Relaxed crystal structures

ZrAuIn (P-62m), relaxed in r2SCAN:
{"group": "P-62m", "cell": {"a": 7.824, "c": 3.461}, "sites": [["Zr", "3g", 0.6175, 0, 0.5], ["In", "3f", 0.2803, 0, 0], ["Au", "2c", "1/3", "2/3", 0], ["Au", "1b", 0, 0, 0.5]]}
